Relaxed surfaces of BiGaO3 (Cmc21)

Miller indices refer to the conventional cell with roughly a = 7.6 Å, b = 12.0 Å, c = 5.6 Å. A slab's termination, or an adsorbate's site, needn't be the most stable one. Unless it was free, the lattice is the bulk crystal's, which may come from another functional.

A (110) slab (8 Bi, 8 Ga and 24 O atoms), relaxed in r2SCAN:
40
Lattice="5.6456 0 0 0 7.1186 0 0 0 25.8355" pbc="T T F"
O 1.588 1.004 7.311
O 0.137 5.547 7.438
O 4.532 2.636 7.468
Bi 2.172 5.891 7.603
Ga 2.763 2.265 7.887
O 1.796 3.784 8.285
Ga 5.462 3.962 8.448
Bi 5.452 0.796 8.711
O 3.192 1.693 9.629
O 1.663 6.447 9.621
O 4.269 4.72 9.705
O 0.321 2.453 9.966
Bi 2.611 3.527 10.714
Ga 2.791 0.171 10.86
O 4.708 0.291 11.17
Bi 5.198 5.311 11.746
O 1.849 1.405 11.92
Ga 5.58 1.799 11.85
O 2.986 5.689 12.019
O 4.34 3.185 12.192
O 1.517 3.933 13.644
O 0.164 1.43 13.817
O 4.671 5.714 13.915
Ga 2.757 5.32 13.985
Bi 2.375 1.808 14.09
O 1.885 6.828 14.665
Ga 5.614 6.947 14.976
Bi 5.433 3.591 15.122
O 3.144 4.666 15.87
O 1.446 2.399 16.13
O 4.486 0.672 16.214
O 0.369 5.426 16.207
Bi 2.63 6.323 17.125
Ga 2.639 3.156 17.387
O 4.619 3.334 17.55
Ga 5.586 4.854 17.949
Bi 4.995 1.228 18.233
O 2.96 1.572 18.397
O 1.709 4.482 18.368
O 4.411 6.115 18.525

A (100) slab (12 Bi, 12 Ga and 36 O atoms), relaxed in r2SCAN:
60
Lattice="5.6456 0 0 0 12.0205 0 0 0 26.4041" pbc="T T F"
O 1.613 0.766 7.216
O 4.436 11.254 7.216
Ga 5.456 0.727 7.688
Ga 2.633 11.294 7.688
O 4.355 2.179 7.97
O 1.532 9.842 7.97
Bi 2.601 1.799 9.317
Bi 5.424 10.221 9.317
Bi 5.084 3.91 9.356
O 3.056 4.348 9.42
O 0.233 7.672 9.42
Bi 2.262 8.111 9.356
O 0.313 0.293 9.486
O 3.136 11.727 9.486
O 4.479 2.358 10.753
O 1.656 9.662 10.753
O 4.746 5.339 11.066
O 1.923 6.681 11.066
Ga 2.785 5.019 11.223
Ga 5.608 7.001 11.223
Ga 5.577 0.936 11.361
Ga 2.755 11.084 11.361
O 1.838 0.684 11.585
O 4.66 11.337 11.585
O 1.515 3.727 11.706
O 4.338 8.293 11.706
O 0.115 1.69 13.202
Bi 2.318 2.171 13.202
Bi 5.472 4.408 13.202
O 3.173 5.476 13.202
O 0.35 6.544 13.202
Bi 2.649 7.612 13.202
Bi 5.141 9.85 13.202
O 2.938 10.331 13.202
O 1.515 3.727 14.698
O 4.338 8.293 14.698
O 1.838 0.684 14.819
O 4.66 11.337 14.819
Ga 5.577 0.936 15.043
Ga 2.755 11.084 15.043
Ga 2.785 5.019 15.181
Ga 5.608 7.001 15.181
O 4.746 5.339 15.338
O 1.923 6.681 15.338
O 4.479 2.358 15.651
O 1.656 9.662 15.651
O 0.313 0.293 16.918
O 3.136 11.727 16.918
Bi 5.084 3.91 17.048
O 3.056 4.348 16.984
O 0.233 7.672 16.984
Bi 2.262 8.111 17.048
Bi 2.601 1.799 17.087
Bi 5.424 10.221 17.087
O 4.355 2.179 18.434
O 1.532 9.842 18.434
Ga 5.456 0.727 18.716
Ga 2.633 11.294 18.716
O 1.613 0.766 19.188
O 4.436 11.254 19.188

A (010) slab (8 Bi, 8 Ga and 24 O atoms), relaxed in r2SCAN:
40
Lattice="5.6456 0 0 0 7.6294 0 0 0 25.0407" pbc="T T F"
O 1.298 1.633 7.372
O 1.298 5.996 7.372
Bi 5.104 3.815 7.482
Bi 0.015 0 7.739
O 2.965 3.815 7.667
Ga 2.692 1.966 8.499
Ga 2.692 5.663 8.499
O 4.62 2.293 8.887
O 4.62 5.336 8.887
O 3.132 0 8.952
O 0.289 0 9.872
O 1.878 2.146 10.199
O 1.878 5.484 10.199
Ga 5.608 1.968 10.462
Ga 5.608 5.662 10.462
Bi 2.695 0 11.086
O 0.21 3.815 11.19
Bi 2.381 3.815 11.682
O 4.382 1.441 11.76
O 4.382 6.188 11.76
O 1.559 2.373 13.281
O 1.559 5.256 13.281
Bi 5.204 0 13.359
O 3.033 0 13.851
Bi 5.517 3.815 13.955
Ga 2.785 1.847 14.579
Ga 2.785 5.783 14.579
O 4.701 1.669 14.842
O 4.701 5.961 14.842
O 3.112 3.815 15.168
O 0.309 3.815 16.089
O 1.797 1.522 16.154
O 1.797 6.108 16.154
Ga 5.515 1.849 16.542
Ga 5.515 5.781 16.542
Bi 2.838 3.815 17.302
O 0.142 0 17.373
Bi 2.282 0 17.559
O 4.121 2.182 17.669
O 4.121 5.448 17.669

A (130) slab (12 Bi, 12 Ga and 36 O atoms), relaxed in r2SCAN:
60
Lattice="5.6456 0 0 0 12.9263 0 0 0 26.9695" pbc="T T F"
O 1.661 10.269 7.312
O 4.544 11.643 8.217
Bi 0.075 9.334 8.253
Ga 2.846 11.02 8.415
O 1.15 7.561 9.006
O 1.849 12.198 9.555
O 0.14 1.203 9.682
O 3.144 9.663 9.701
Ga 5.473 12.217 9.716
Bi 5.152 5.827 9.889
Bi 2.159 1.435 9.968
O 2.967 5.79 10.129
Ga 2.626 7.814 10.083
O 0.268 10.201 10.226
O 4.533 7.671 10.627
O 1.464 3.582 10.832
O 4.279 12.349 11.196
Bi 2.606 10.844 11.479
Ga 5.564 8.827 11.648
Ga 2.735 4.629 11.693
O 1.81 8.478 11.654
O 4.768 5.008 11.873
Bi 5.51 2.602 12.027
O 1.648 1.059 12.058
O 4.365 9.866 12.643
O 3.206 3.188 13.059
O 1.918 5.605 13.068
O 0.18 7.509 13.29
Bi 5.183 11.896 13.276
Ga 2.834 1.172 13.51
Ga 0.011 5.582 13.459
Bi 2.361 7.785 13.693
O 3.003 12.172 13.68
O 4.74 1.149 13.902
O 0.383 3.566 13.911
O 1.542 9.815 14.327
Bi 2.688 4.152 14.942
O 4.471 5.695 14.911
O 1.945 1.747 15.096
Ga 5.558 2.125 15.276
Ga 2.741 10.854 15.321
O 4.633 11.203 15.315
Bi 5.429 8.837 15.49
O 1.456 7.332 15.773
O 4.287 3.172 16.138
O 1.71 12.01 16.343
O 3.09 9.479 16.744
O 0.144 0.964 16.84
Ga 5.449 11.867 16.887
Bi 4.981 5.319 17.002
Bi 2.329 0.927 17.08
O 2.963 5.551 17.287
Ga 2.65 7.464 17.253
O 0.321 10.018 17.269
O 4.672 7.483 17.415
O 3.972 12.12 17.964
Ga 0.023 8.66 18.554
Bi 2.898 10.347 18.716
O 1.722 8.038 18.753
O 4.484 9.412 19.657
